Relaxed structures from a DFT study of perovskite KNbO3; (001) film at -2% biaxial strain

They can include metastable forms, forms that only their symmetry keeps from distorting, and reference structures, such as a clean host or a free molecule. Many lattices were held, and may come from another functional. Learned potentials proposed many of the starting structures, and made any amorphous part.

A crystal, started in the perovskite structure (KNbO3), relaxed in PBEsol while clamped as a (001) film:
{"group": "P4mm", "cell": {"a": 3.925, "c": 4.123}, "sites": [["K", "1a", 0, 0, 0.9684], ["Nb", "1b", 0.5, 0.5, 0.4516], ["O", "1b", 0.5, 0.5, 0.0035], ["O", "2c", 0, 0.5, 0.5007]]}

A crystal, started in the perovskite structure (KNbO3), relaxed in r2SCAN+rVV10 while clamped as a (001) film:
{"group": "P4mm", "cell": {"a": 3.927, "c": 4.122}, "sites": [["K", "1b", 0.5, 0.5, 0.0305], ["Nb", "1a", 0, 0, 0.5488], ["O", "1a", 0, 0, 0.9965], ["O", "2c", 0, 0.5, 0.4996]]}

A crystal, started in the perovskite structure (KNbO3), relaxed in LDA while clamped as a (001) film:
{"group": "P4mm", "cell": {"a": 3.885, "c": 4.057}, "sites": [["K", "1b", 0.5, 0.5, 0.0304], ["Nb", "1a", 0, 0, 0.545], ["O", "1a", 0, 0, 0.0026], ["O", "2c", 0, 0.5, 0.4985]]}
